Relaxed point defects in Bi2Se2S (Pnma)

Each is one defect in a periodic cell, named by the atoms that it adds and removes. Nearby atoms may have rearranged, and its site needn't be the most stable one. Unless it was free, the lattice is the bulk crystal's, which may come from another functional.

Ru in place of one Bi atom (Bi23RuS12Se24, charge +2, atomic moments summing to 0.9 μB), loosely relaxed in HSE06:
60
Lattice="0 0 11.3778 11.6411 0 0 0 12.2486 0" pbc="T T T"
S 10.879 1.815 0.259
Bi 7.652 2.964 0.444
Bi 7.676 7.051 0.383
Bi 7.578 11.106 0.398
S 1.382 7.208 0.661
S 0.963 2.721 0.806
S 1.174 11.502 0.817
Se 5.235 7.067 1.536
Se 5.157 11.122 1.545
Se 5.197 2.981 1.553
Bi 0.106 9.35 1.81
Bi 11.618 5.152 1.945
Se 8.368 0.905 2.249
Se 8.403 5.015 2.235
Se 8.417 9.113 2.214
Ru 0.31 0.988 2.281
Se 2.527 1.056 3.329
Se 2.509 5.129 3.305
Se 2.549 9.231 3.353
Bi 6.042 0.973 3.755
Bi 6.008 5.01 3.839
Bi 6.07 9.137 3.806
Se 11.134 2.845 3.906
Se 11.127 11.49 3.954
Se 11.007 7.193 4.22
S 7.17 2.984 5.102
S 7.213 7.06 5.062
Bi 1.934 7.2 5.094
S 7.191 11.192 5.124
Bi 1.897 3.079 5.155
Bi 1.903 11.284 5.179
Bi 9.762 1.094 6.042
Bi 9.678 5.335 6.048
S 4.348 0.897 6.309
S 4.407 5 6.274
S 4.441 9.055 6.278
Bi 9.738 9.318 6.259
Se 0.607 1.106 7.139
Se 0.563 5.132 7.075
Se 0.64 9.37 7.2
Bi 5.627 7.046 7.541
Bi 5.568 11.149 7.54
Bi 5.481 2.935 7.599
Se 9.054 3.111 7.897
Se 9.14 7.242 7.952
Se 9.138 11.382 8.032
Bi 11.514 3.313 9.014
Se 3.259 7.046 9.119
Se 3.154 2.995 9.2
Se 3.164 11.108 9.184
Bi 0.063 11.213 9.373
Bi 0.035 7.223 9.656
Se 6.437 5.003 9.847
Se 6.399 9.089 9.839
Se 6.324 0.91 9.853
S 10.378 5.24 10.688
S 10.385 9.282 10.669
Bi 3.879 0.876 11.018
Bi 4.01 5.06 10.976
Bi 3.96 9.027 11.006

Ru in place of one Bi atom (Bi23RuS12Se24, charge +1), loosely relaxed in HSE06:
60
Lattice="0 0 11.3778 11.6411 0 0 0 12.2486 0" pbc="T T T"
Bi 7.645 3.066 0.442
Bi 7.654 7.149 0.423
Bi 7.656 11.245 0.439
S 1.404 7.055 0.614
S 1.401 2.92 0.709
S 1.3 11.36 0.756
Se 5.189 3.092 1.548
Se 5.217 7.148 1.55
Se 5.202 11.213 1.545
Ru 0.569 1.058 1.722
Bi 0.163 5.07 1.975
Bi 0.086 9.17 2.011
Se 8.309 1.025 2.279
Se 8.397 5.1 2.263
Se 8.405 9.186 2.253
Se 2.599 1.021 3.219
Se 2.543 5.123 3.411
Se 2.527 9.112 3.375
Se 11.182 11.594 3.539
Se 11.219 2.582 3.552
Bi 5.987 1.044 3.786
Bi 6.04 5.111 3.837
Bi 6.033 9.213 3.855
Se 10.984 7.131 4.153
Bi 1.82 11.292 5.034
Bi 1.834 2.954 5.094
S 7.161 3.069 5.12
S 7.195 7.177 5.099
S 7.159 11.278 5.123
Bi 1.812 7.129 5.295
Bi 9.724 0.998 6.239
S 4.314 0.99 6.335
S 4.398 5.082 6.307
Bi 9.718 5.101 6.293
Bi 9.734 9.142 6.295
S 4.398 9.151 6.289
Se 0.607 0.991 7.107
Se 0.611 5.005 7.102
Se 0.61 9.255 7.145
Bi 5.516 3.032 7.581
Bi 5.591 7.122 7.561
Bi 5.513 11.22 7.564
Se 9.095 7.119 8.033
Se 9.074 2.984 8.06
Se 9.08 11.282 8.076
Se 3.232 7.154 9.136
Se 3.172 3.068 9.209
Se 3.169 11.219 9.219
Bi 0.048 7.123 9.623
Bi 11.542 3.024 9.689
Bi 11.566 11.266 9.663
Se 6.42 5.096 9.844
Se 6.412 1.01 9.854
Se 6.411 9.182 9.858
S 10.366 9.165 10.711
S 10.325 5.112 10.753
Bi 3.986 1.016 11.023
Bi 3.976 5.135 11
Bi 3.979 9.157 11.017
S 10.559 1.049 11.273

Ru in place of one Bi atom (Bi23RuS12Se24, atomic moments summing to 0.9 μB), loosely relaxed in HSE06:
60
Lattice="0 0 11.3778 11.6411 0 0 0 12.2486 0" pbc="T T T"
Bi 7.622 3.087 0.427
Bi 7.637 7.19 0.408
Bi 7.636 11.295 0.427
S 1.401 7.091 0.593
S 1.359 2.861 0.738
S 1.339 11.376 0.716
Se 5.16 3.122 1.517
Se 5.193 7.184 1.52
Se 5.171 11.25 1.515
Ru 0.441 0.997 1.862
Bi 0.172 5.02 1.961
Bi 0.166 9.25 1.954
Se 8.381 5.132 2.24
Se 8.389 9.222 2.236
Se 8.266 1.061 2.288
Se 2.52 1.005 3.262
Se 2.538 5.124 3.411
Se 2.539 9.13 3.397
Se 11.135 2.71 3.689
Se 11.134 11.541 3.666
Bi 5.926 1.074 3.761
Bi 6.018 5.15 3.806
Bi 6.017 9.248 3.809
Se 10.973 7.139 4.173
Bi 1.806 2.957 5.121
S 7.125 3.095 5.081
S 7.185 7.212 5.062
Bi 1.807 11.283 5.103
S 7.13 11.322 5.076
Bi 1.788 7.123 5.296
Bi 9.714 1.012 6.198
Bi 9.763 5.098 6.231
Bi 9.755 9.142 6.247
S 4.327 1.019 6.328
S 4.413 5.119 6.294
S 4.417 9.187 6.284
Se 0.595 1 7.096
Se 0.626 5.022 7.135
Se 0.612 9.242 7.16
Bi 5.612 7.157 7.537
Bi 5.555 11.249 7.547
Bi 5.546 3.061 7.551
Se 9.078 2.997 8.021
Se 9.095 7.119 7.98
Se 9.068 11.279 8.031
Se 3.234 7.187 9.099
Se 3.184 11.25 9.147
Se 3.175 3.105 9.151
Bi 0.031 7.128 9.609
Bi 11.546 2.983 9.745
Bi 11.548 11.281 9.685
Se 6.404 5.129 9.836
Se 6.396 9.22 9.849
Se 6.379 1.046 9.855
S 10.323 5.099 10.729
S 10.342 9.178 10.705
Bi 3.916 1.055 10.983
Bi 3.945 5.162 10.962
Bi 3.941 9.213 10.973
S 10.477 1.012 11.292

Ru in place of one Bi atom (Bi23RuS12Se24, charge -1), loosely relaxed in HSE06:
60
Lattice="0 0 11.3778 11.6411 0 0 0 12.2486 0" pbc="T T T"
Bi 7.628 3.056 0.432
Bi 7.655 7.172 0.411
Bi 7.648 11.296 0.428
S 1.437 7.064 0.558
S 1.346 2.841 0.713
S 1.338 11.429 0.701
Se 5.153 3.104 1.512
Se 5.202 7.164 1.505
Se 5.169 11.234 1.504
Ru 0.423 0.999 1.909
Bi 0.217 4.981 1.923
Bi 0.23 9.297 1.925
Se 8.382 5.11 2.24
Se 8.391 9.212 2.234
Se 8.247 1.046 2.31
Se 2.482 1.016 3.298
Se 2.561 5.116 3.42
Se 2.574 9.136 3.4
Se 11.149 11.501 3.693
Bi 5.88 1.056 3.755
Se 11.132 2.782 3.79
Bi 6.009 5.135 3.796
Bi 6.015 9.23 3.802
Se 10.987 7.148 4.191
S 7.2 7.194 5.041
S 7.108 3.072 5.057
Bi 1.817 11.289 5.128
S 7.121 11.311 5.055
Bi 1.819 2.968 5.16
Bi 1.796 7.123 5.299
Bi 9.738 1.008 6.169
Bi 9.813 5.076 6.166
Bi 9.793 9.141 6.213
S 4.354 1.001 6.345
S 4.446 5.102 6.302
S 4.453 9.164 6.296
Se 0.61 0.99 7.103
Se 0.645 5.043 7.153
Se 0.63 9.225 7.179
Bi 5.655 7.136 7.537
Bi 5.6 11.232 7.548
Bi 5.594 3.044 7.557
Se 9.116 7.106 7.935
Se 9.072 2.993 7.975
Se 9.064 11.27 8.005
Se 3.195 3.083 9.128
Se 3.266 7.167 9.08
Se 3.204 11.227 9.128
Bi 0.018 7.122 9.586
Bi 11.54 11.301 9.714
Bi 11.548 2.953 9.775
Se 6.414 5.107 9.841
Se 6.369 1.028 9.868
Se 6.409 9.201 9.854
S 10.319 5.092 10.724
S 10.347 9.181 10.707
Bi 3.939 5.135 10.949
Bi 3.881 1.028 10.979
Bi 3.942 9.192 10.961
S 10.442 1.014 11.32

Ru in place of one Bi atom (Bi23RuS12Se24, charge -2, atomic moments summing to 0.9 μB), relaxed in HSE06:
60
Lattice="0 0 11.3778 11.6411 0 0 0 12.2486 0" pbc="T T T"
Bi 7.583 3.025 0.37
Bi 7.629 7.151 0.446
Bi 7.582 11.269 0.357
S 1.487 3.342 0.612
S 1.434 10.977 0.604
S 1.305 7.129 0.652
Ru 1.285 1.081 1.03
Se 5.155 3.084 1.543
Se 5.158 11.225 1.54
Se 5.175 7.151 1.571
Bi 0.052 5.12 1.875
Bi 0.06 9.171 1.865
Se 8.353 1.019 2.214
Se 8.348 5.095 2.268
Se 8.344 9.2 2.261
Se 2.565 1.001 3.187
Se 2.491 5.131 3.422
Se 2.488 9.128 3.411
Bi 6.008 1.053 3.762
Bi 6.01 5.128 3.849
Bi 6.003 9.21 3.844
Se 10.949 3.041 4.169
Se 10.95 11.25 4.17
Se 10.989 7.139 4.285
Bi 1.808 2.996 5.088
S 7.186 3.077 5.096
S 7.173 7.187 5.1
Bi 1.791 11.211 5.121
S 7.179 11.279 5.099
Bi 1.842 7.12 5.308
Bi 9.859 5.043 6.075
Bi 9.829 9.265 6.098
Bi 9.823 1.014 6.19
S 4.413 0.989 6.33
S 4.447 5.063 6.358
S 4.437 9.18 6.356
Se 0.66 1.033 7.219
Se 0.674 5.077 7.195
Se 0.668 9.209 7.158
Bi 5.607 2.992 7.634
Bi 5.583 7.124 7.632
Bi 5.625 11.248 7.608
Se 9.098 7.156 7.92
Se 9.142 3.039 8.027
Se 9.165 11.256 8.049
Se 3.197 7.151 9.146
Se 3.231 3.054 9.165
Se 3.23 11.228 9.164
Bi 11.568 3.128 9.468
Bi 11.386 7.146 9.47
Bi 0.01 11.162 9.509
Se 6.572 1.021 9.811
Se 6.391 5.11 9.871
Se 6.379 9.171 9.884
S 10.226 5.133 10.762
S 10.245 9.196 10.754
S 11.028 1.016 11.044
Bi 3.901 5.085 11
Bi 3.889 9.204 11.015
Bi 3.713 1.004 11.103

Ru in place of one Bi atom (Bi23RuS12Se24, charge -3), relaxed in HSE06:
60
Lattice="0 0 11.3778 11.6411 0 0 0 12.2486 0" pbc="T T T"
Bi 7.567 11.295 0.339
Bi 7.562 3.017 0.357
Bi 7.626 7.154 0.456
S 1.454 3.337 0.594
S 1.319 7.122 0.636
S 1.408 10.947 0.609
Ru 1.317 1.018 1.031
Se 5.151 11.223 1.54
Se 5.139 3.091 1.551
Se 5.174 7.153 1.58
Bi 0.082 5.11 1.877
Bi 0.049 9.139 1.856
Se 8.325 1.023 2.208
Se 8.346 5.093 2.268
Se 8.34 9.204 2.261
Se 2.596 1.022 3.187
Se 2.508 5.142 3.439
Se 2.489 9.139 3.398
Bi 5.958 1.054 3.77
Bi 6.005 5.131 3.838
Bi 5.997 9.213 3.839
Se 10.971 3.03 4.157
Se 10.963 11.251 4.157
Se 11.001 7.145 4.289
Bi 1.823 3.007 5.105
S 7.169 3.072 5.095
S 7.17 7.188 5.098
Bi 1.819 11.27 5.072
S 7.163 11.283 5.102
Bi 1.843 7.144 5.328
Bi 9.867 5.03 6.065
Bi 9.848 9.264 6.09
Bi 9.825 1.017 6.209
S 4.415 0.992 6.346
S 4.457 5.065 6.363
S 4.442 9.176 6.361
Se 0.669 1.024 7.213
Se 0.682 5.085 7.167
Se 0.658 9.196 7.182
Bi 5.584 7.126 7.636
Bi 5.631 11.247 7.627
Bi 5.62 2.997 7.654
Se 9.087 7.142 7.905
Se 9.165 3.052 8.022
Se 9.167 11.244 8.038
Se 3.194 7.152 9.143
Se 3.222 3.079 9.156
Se 3.225 11.214 9.168
Bi 11.373 7.143 9.447
Bi 11.626 3.134 9.529
Bi 0.032 11.167 9.518
Se 6.667 1.022 9.773
Se 6.37 5.111 9.881
Se 6.367 9.169 9.89
S 10.239 9.177 10.746
S 10.219 5.128 10.768
S 11.057 1.014 11.024
Bi 3.864 5.076 11.006
Bi 3.862 9.213 11.017
Bi 3.605 1.014 11.155

Mn in place of one Bi atom (Bi23MnS12Se24, charge +4, atomic moments summing to 2.3 μB), loosely relaxed in r2SCAN+rVV10:
60
Lattice="0 0 11.3778 11.6411 0 0 0 12.2486 0" pbc="T T T"
Bi 7.636 7.024 0.339
Bi 7.746 2.984 0.428
Bi 7.734 11.136 0.362
S 1.482 3.28 0.706
S 1.34 7.265 0.713
S 1.605 11.917 1.24
Se 5.244 2.987 1.54
Se 5.177 7.066 1.53
Se 5.264 11.122 1.497
Mn 0.449 1.56 1.682
Bi 0.008 5.221 1.89
Bi 11.583 9.163 2.148
Se 8.412 9.081 2.211
Se 8.43 0.905 2.253
Se 8.393 5.045 2.26
Se 2.496 0.64 2.999
Se 2.561 5.261 3.373
Se 2.514 9.269 3.391
Se 11.178 2.808 3.649
Bi 6.053 0.938 3.694
Bi 5.975 5.023 3.826
Bi 5.993 9.103 3.829
Se 10.989 7.248 4.194
Se 10.879 11.271 4.223
S 7.223 2.98 5.072
S 7.188 7.062 5.109
S 7.176 11.143 5.136
Bi 1.828 3.325 5.232
Bi 1.951 7.243 5.205
Bi 1.717 11.215 5.329
Bi 9.67 9.3 6.068
S 4.267 0.925 6.184
Bi 9.687 1.076 6.17
S 4.353 4.954 6.274
Bi 9.581 5.126 6.266
S 4.366 9.035 6.265
Se 0.616 5.048 7.001
Se 0.584 1.137 7.163
Se 0.547 9.277 7.248
Bi 5.56 2.912 7.479
Bi 5.488 11.166 7.497
Bi 5.626 7.053 7.586
Se 9.124 7.132 8.005
Se 9.055 11.342 8.024
Se 9.065 3.064 8.115
Se 3.2 2.977 9.123
Se 3.172 7.053 9.12
Se 3.111 11.17 9.209
Bi 11.586 11.261 9.215
Bi 11.559 3.136 9.55
Se 6.506 0.918 9.741
Bi 11.601 7.241 9.703
Se 6.449 4.976 9.804
Se 6.409 9.102 9.768
S 10.422 9.344 10.744
S 10.26 5.181 10.793
Bi 4.078 0.962 10.938
Bi 3.986 5.028 10.95
Bi 3.964 9.058 10.984
S 10.696 1.202 11.241

Mn in place of one Bi atom (Bi23MnS12Se24, charge +2, atomic moments summing to 2.4 μB), relaxed in r2SCAN+rVV10:
60
Lattice="0 0 11.3778 11.6411 0 0 0 12.2486 0" pbc="T T T"
Bi 7.755 3.062 0.386
Bi 7.626 7.137 0.428
Bi 7.755 11.217 0.385
S 1.398 3.093 0.642
S 1.346 7.118 0.609
S 1.393 11.153 0.641
Se 5.115 2.806 1.22
Se 5.128 11.499 1.237
Se 5.124 7.139 1.515
Bi 0.082 5.092 1.827
Bi 0.08 9.172 1.826
Bi 0.179 1.014 1.864
Se 8.408 1.016 2.252
Se 8.297 5.049 2.28
Se 8.291 9.215 2.286
Se 2.585 1.021 3.414
Se 2.534 5.103 3.392
Se 2.538 9.174 3.392
Bi 5.98 1.043 3.821
Bi 5.874 5.143 3.864
Bi 5.866 9.181 3.856
Se 11.005 11.23 4.148
Se 11.007 3.04 4.155
Se 10.984 7.137 4.193
S 7.08 7.172 5.05
S 7.171 3.107 5.075
S 7.174 11.242 5.051
Bi 1.86 11.213 5.248
Bi 1.857 3.07 5.253
Bi 1.854 7.137 5.254
Bi 9.811 1.009 6.102
Bi 9.786 5.09 6.113
Bi 9.796 9.177 6.119
S 4.439 1.001 6.274
S 4.384 9.245 6.346
S 4.387 5.041 6.359
Se 0.655 1.019 7.228
Se 0.626 5.121 7.243
Se 0.642 9.17 7.232
Bi 5.687 11.241 7.547
Bi 5.677 3.026 7.562
Bi 5.544 7.139 7.692
Se 9.107 3.042 7.978
Se 9.032 7.139 7.953
Se 9.104 11.233 7.978
Se 3.166 7.16 9.143
Se 3.441 2.706 9.382
Se 3.451 11.574 9.382
Bi 11.527 3.056 9.506
Bi 11.444 7.145 9.488
Bi 11.535 11.237 9.511
Se 6.602 1.01 9.743
Se 6.431 5.111 9.828
Se 6.432 9.167 9.841
S 10.2 5.084 10.747
S 10.279 1.031 10.751
S 10.204 9.241 10.752
Mn 4.494 1.021 10.882
Bi 3.952 5.036 10.988
Bi 3.956 9.264 10.999

Mn in place of one Bi atom (Bi23MnS12Se24, atomic moments summing to 3.8 μB), relaxed in r2SCAN+rVV10:
60
Lattice="0 0 11.3778 11.6411 0 0 0 12.2486 0" pbc="T T T"
Bi 7.703 3.167 0.434
Bi 7.668 7.238 0.383
Bi 7.726 11.31 0.439
S 1.406 3.034 0.649
S 1.316 7.028 0.659
S 1.403 11.047 0.668
Mn 0.746 0.921 1.3
Se 5.202 3.151 1.528
Se 5.188 7.22 1.534
Se 5.223 11.308 1.524
Bi 0.059 5.015 1.92
Bi 0.054 9.099 1.935
Se 8.412 1.101 2.279
Se 8.399 5.19 2.284
Se 8.393 9.241 2.28
Se 2.404 0.955 3.222
Se 2.527 5.044 3.422
Se 2.527 9.078 3.409
Bi 5.997 1.107 3.724
Bi 5.978 5.202 3.836
Bi 5.968 9.276 3.84
Se 10.944 11.171 4.141
Se 10.935 2.974 4.164
Se 10.986 7.065 4.231
S 7.181 3.156 5.088
S 7.191 7.26 5.097
S 7.187 11.339 5.087
Bi 1.791 2.949 5.187
Bi 1.793 11.155 5.162
Bi 1.874 7.044 5.286
Bi 9.754 0.94 6.14
Bi 9.781 4.944 6.115
Bi 9.769 9.147 6.114
S 4.371 1.066 6.265
S 4.428 5.171 6.318
S 4.422 9.237 6.312
Se 0.611 0.949 7.226
Se 0.637 4.998 7.223
Se 0.626 9.149 7.211
Bi 5.61 3.09 7.542
Bi 5.608 11.301 7.541
Bi 5.661 7.203 7.611
Se 9.073 2.944 8.044
Se 9.075 7.084 7.971
Se 9.085 11.203 8.051
Se 3.211 3.138 9.115
Se 3.209 7.232 9.125
Se 3.213 11.311 9.123
Bi 11.551 3.041 9.495
Bi 11.453 7.093 9.507
Bi 11.556 11.121 9.461
Se 6.471 1.093 9.831
Se 6.412 5.169 9.855
Se 6.424 9.264 9.864
S 10.245 5.039 10.772
S 10.252 9.135 10.779
Bi 3.999 1.118 10.95
Bi 3.918 5.206 10.979
Bi 3.931 9.278 10.983
S 10.639 0.93 11.055

Mn in place of one Bi atom (Bi23MnS12Se24, charge -2, atomic moments summing to 3.9 μB), relaxed in r2SCAN+rVV10:
60
Lattice="0 0 11.3778 11.6411 0 0 0 12.2486 0" pbc="T T T"
Bi 7.662 3.048 0.391
Bi 7.649 7.158 0.411
Bi 7.666 11.273 0.379
S 1.481 3.298 0.562
S 1.321 7.107 0.647
S 1.469 10.955 0.59
Mn 1.009 1.015 1.109
Se 5.163 3.07 1.525
Se 5.163 7.157 1.549
Se 5.176 11.247 1.523
Bi 0.058 5.088 1.89
Bi 0.045 9.155 1.875
Se 8.361 1.028 2.264
Se 8.369 5.107 2.282
Se 8.37 9.195 2.276
Se 2.477 1.021 3.317
Se 2.52 5.113 3.438
Se 2.521 9.147 3.426
Bi 5.953 1.051 3.745
Bi 5.96 5.129 3.831
Bi 5.957 9.218 3.828
Se 10.964 3.049 4.202
Se 10.959 11.219 4.188
Se 10.996 7.138 4.27
S 7.183 3.086 5.075
S 7.178 7.186 5.093
S 7.182 11.281 5.08
Bi 1.832 3.014 5.211
Bi 1.826 11.25 5.185
Bi 1.867 7.134 5.319
Bi 9.757 1.008 6.136
Bi 9.79 5.049 6.095
Bi 9.778 9.221 6.102
S 4.429 0.997 6.321
S 4.447 5.075 6.338
S 4.438 9.183 6.336
Se 0.611 1.016 7.229
Se 0.622 5.081 7.249
Se 0.61 9.189 7.246
Bi 5.678 3.008 7.606
Bi 5.644 7.136 7.615
Bi 5.68 11.25 7.595
Se 9.081 3.038 8.007
Se 9.042 7.141 7.978
Se 9.105 11.241 8.026
Se 3.236 3.056 9.097
Se 3.19 7.156 9.117
Se 3.231 11.243 9.104
Bi 11.525 3.08 9.534
Bi 11.422 7.148 9.476
Bi 11.572 11.226 9.518
Se 6.556 1.022 9.793
Se 6.41 5.111 9.859
Se 6.412 9.181 9.865
S 10.202 5.095 10.789
S 10.226 9.216 10.776
Bi 3.788 1.021 10.991
S 10.597 1.017 11.042
Bi 3.878 5.085 10.981
Bi 3.883 9.212 10.988

Mn in place of one Bi atom (Bi23MnS12Se24, charge -1, atomic moments summing to 4.6 μB), loosely relaxed in r2SCAN+rVV10:
60
Lattice="0 0 11.3778 11.6411 0 0 0 12.2486 0" pbc="T T T"
Bi 7.726 3.112 0.449
Bi 7.65 7.187 0.386
Bi 7.728 11.27 0.449
S 1.45 3.131 0.587
S 1.34 7.084 0.635
S 1.444 11.044 0.585
Mn 0.581 0.967 1.462
Se 5.206 3.103 1.522
Se 5.175 7.183 1.535
Se 5.209 11.266 1.52
Bi 0.122 5.036 1.865
Bi 0.114 9.162 1.862
Se 8.395 1.054 2.306
Se 8.396 5.15 2.29
Se 8.392 9.201 2.286
Se 2.483 0.985 3.363
Se 2.548 5.085 3.435
Se 2.539 9.139 3.425
Bi 5.953 1.069 3.751
Bi 5.967 5.166 3.825
Bi 5.963 9.221 3.821
Se 10.984 3.011 4.17
Se 10.994 7.112 4.227
Se 10.988 11.225 4.15
S 7.186 3.122 5.063
S 7.188 7.207 5.09
S 7.183 11.288 5.063
Bi 1.839 2.986 5.225
Bi 1.837 11.22 5.212
Bi 1.857 7.098 5.297
Bi 9.761 0.979 6.111
Bi 9.781 5.009 6.082
Bi 9.78 9.191 6.081
S 4.439 1.036 6.301
S 4.441 5.122 6.32
S 4.431 9.206 6.318
Se 0.607 0.99 7.223
Se 0.608 5.056 7.246
Se 0.599 9.172 7.248
Bi 5.675 3.075 7.549
Bi 5.67 11.245 7.546
Bi 5.645 7.168 7.63
Se 9.066 2.999 7.998
Se 9.046 7.119 7.954
Se 9.067 11.225 8.002
Se 3.248 3.091 9.083
Se 3.199 7.177 9.117
Se 3.243 11.272 9.094
Bi 11.506 3.038 9.539
Bi 11.424 7.126 9.454
Bi 11.508 11.201 9.523
Se 6.486 1.05 9.843
Se 6.412 5.13 9.865
Se 6.422 9.22 9.866
S 10.223 5.064 10.778
S 10.22 9.184 10.768
Bi 4.004 1.063 10.928
S 10.437 0.99 11.01
Bi 3.89 5.109 10.976
Bi 3.894 9.248 10.978

Mn in place of one Bi atom (Bi23MnS12Se24, charge +1, atomic moments summing to 3.1 μB), loosely relaxed in r2SCAN+rVV10:
60
Lattice="0 0 11.3778 11.6411 0 0 0 12.2486 0" pbc="T T T"
Bi 7.669 3.152 0.425
Bi 7.672 7.217 0.409
Bi 7.719 11.303 0.438
S 1.347 6.984 0.644
S 1.462 11.155 0.646
S 1.339 2.902 0.762
Se 5.18 3.143 1.536
Se 5.196 7.186 1.546
Se 5.219 11.275 1.538
Mn 0.599 0.817 1.576
Bi 0.07 9.133 1.87
Bi 0.053 5.034 1.988
Se 8.368 1.106 2.279
Se 8.408 5.16 2.287
Se 8.416 9.222 2.276
Se 2.495 1.089 3.23
Se 2.509 5.078 3.439
Se 2.551 9.096 3.362
Se 11.16 11.663 3.435
Bi 5.991 1.078 3.747
Bi 5.985 5.165 3.834
Bi 5.986 9.257 3.842
Se 10.935 3.033 4.236
Se 10.971 7.139 4.212
Bi 1.815 11.265 4.989
S 7.174 3.128 5.124
S 7.178 7.229 5.119
S 7.208 11.318 5.088
Bi 1.786 3.067 5.312
Bi 1.848 7.124 5.284
Bi 9.8 4.971 6.107
Bi 9.709 1.013 6.227
S 4.338 1.03 6.279
S 4.41 5.136 6.308
Bi 9.657 9.092 6.299
S 4.392 9.228 6.286
Se 0.61 0.925 7.177
Se 0.587 9.24 7.16
Se 0.64 5.041 7.252
Bi 5.57 11.282 7.547
Bi 5.592 3.075 7.553
Bi 5.616 7.186 7.593
Se 9.057 7.113 8.042
Se 9.087 2.96 8.053
Se 9.05 11.244 8.122
Se 3.161 3.107 9.147
Se 3.18 7.217 9.13
Se 3.209 11.273 9.154
Bi 11.558 11.165 9.458
Bi 11.566 7.1 9.569
Bi 11.62 2.98 9.661
Se 6.444 1.065 9.843
Se 6.401 5.141 9.827
Se 6.427 9.231 9.866
S 10.283 5.029 10.747
S 10.302 9.162 10.77
Bi 3.978 1.082 10.984
Bi 3.917 5.177 10.983
Bi 3.957 9.225 11.01
S 10.58 0.892 11.164

Mn in place of one Bi atom (Bi23MnS12Se24, charge +3, atomic moments summing to 3 μB), loosely relaxed in r2SCAN+rVV10:
60
Lattice="0 0 11.3778 11.6411 0 0 0 12.2486 0" pbc="T T T"
Bi 7.661 7.02 0.342
Bi 7.726 2.964 0.432
Bi 7.732 11.13 0.369
S 1.412 3.226 0.718
S 1.348 7.265 0.723
S 1.546 11.86 1.209
Se 5.229 2.973 1.541
Se 5.202 7.065 1.527
Se 5.259 11.115 1.497
Mn 0.359 1.495 1.704
Bi 0.003 5.206 1.91
Se 8.434 9.083 2.217
Bi 11.612 9.18 2.155
Se 8.448 0.896 2.251
Se 8.408 5.03 2.25
Se 2.419 0.627 2.946
Se 2.551 5.26 3.378
Se 2.526 9.278 3.412
Bi 6.079 0.94 3.694
Se 11.19 2.808 3.702
Bi 5.988 5.026 3.813
Bi 6.024 9.108 3.8
Se 11.003 7.262 4.205
Se 10.893 11.283 4.223
S 7.219 2.983 5.08
S 7.202 7.06 5.105
S 7.185 11.145 5.149
Bi 1.957 7.251 5.227
Bi 1.849 3.334 5.259
Bi 1.717 11.223 5.361
Bi 9.678 9.314 6.06
S 4.278 0.915 6.165
Bi 9.7 1.106 6.152
S 4.381 4.957 6.262
Bi 9.596 5.148 6.259
S 4.386 9.017 6.257
Se 0.634 5.062 7.01
Se 0.592 1.152 7.167
Se 0.554 9.288 7.244
Bi 5.558 2.906 7.486
Bi 5.471 11.162 7.502
Bi 5.64 7.044 7.584
Se 9.142 7.151 8.002
Se 9.067 11.367 8.02
Se 9.083 3.082 8.097
Se 3.181 2.988 9.104
Se 3.182 7.039 9.11
Se 3.096 11.142 9.191
Bi 11.571 11.3 9.238
Bi 11.584 3.163 9.566
Bi 11.629 7.266 9.716
Se 6.472 0.905 9.752
Se 6.433 4.977 9.826
Se 6.414 9.099 9.766
S 10.278 5.217 10.783
S 10.428 9.361 10.752
Bi 4.027 0.957 10.919
Bi 3.965 5.013 10.953
Bi 3.967 9.037 10.97
S 10.647 1.207 11.174

Mn in place of one Bi atom (Bi23MnS12Se24, charge +3, atomic moments summing to 3.2 μB), loosely relaxed in HSE06:
60
Lattice="0 0 11.3778 11.6411 0 0 0 12.2486 0" pbc="T T T"
Bi 7.636 7.014 0.349
Bi 7.686 2.971 0.411
Bi 7.691 11.131 0.374
S 1.366 3.267 0.676
S 1.315 7.242 0.752
S 1.515 11.802 1.247
Se 5.232 2.961 1.536
Se 5.203 7.065 1.52
Se 5.256 11.129 1.508
Mn 0.256 1.484 1.708
Bi 0.02 5.187 1.906
Se 8.463 0.916 2.213
Se 8.393 5.021 2.23
Se 8.425 9.087 2.201
Bi 0.004 9.167 2.19
Se 2.379 0.588 2.923
Se 2.522 5.237 3.386
Se 2.501 9.269 3.435
Bi 6.154 0.957 3.714
Se 11.199 2.819 3.794
Bi 6.038 5.03 3.803
Bi 6.087 9.113 3.796
Se 11.011 7.276 4.225
Se 10.892 11.266 4.25
S 7.215 3.007 5.084
S 7.204 7.062 5.098
S 7.201 11.15 5.138
Bi 1.946 7.228 5.204
Bi 1.833 3.343 5.291
Bi 1.695 11.218 5.368
Bi 9.745 1.116 6.148
Bi 9.692 9.292 6.061
S 4.309 0.911 6.171
S 4.391 4.966 6.267
Bi 9.631 5.152 6.266
S 4.393 9.023 6.255
Se 0.638 5.08 7.005
Se 0.6 1.143 7.167
Se 0.548 9.296 7.225
Bi 5.517 2.907 7.494
Bi 5.443 11.157 7.499
Bi 5.59 7.044 7.572
Se 9.179 7.147 7.992
Se 9.103 11.37 7.983
Se 9.1 3.096 8.067
Se 3.2 2.982 9.127
Se 3.21 7.039 9.139
Se 3.132 11.136 9.194
Bi 11.552 11.273 9.214
Bi 11.555 3.207 9.557
Bi 11.604 7.276 9.738
Se 6.459 0.903 9.77
Se 6.432 4.989 9.829
Se 6.425 9.092 9.781
S 10.438 9.36 10.742
S 10.267 5.241 10.783
Bi 4.038 0.945 10.922
Bi 3.996 5.007 10.955
Bi 4.01 9.04 10.962
S 10.643 1.242 11.071
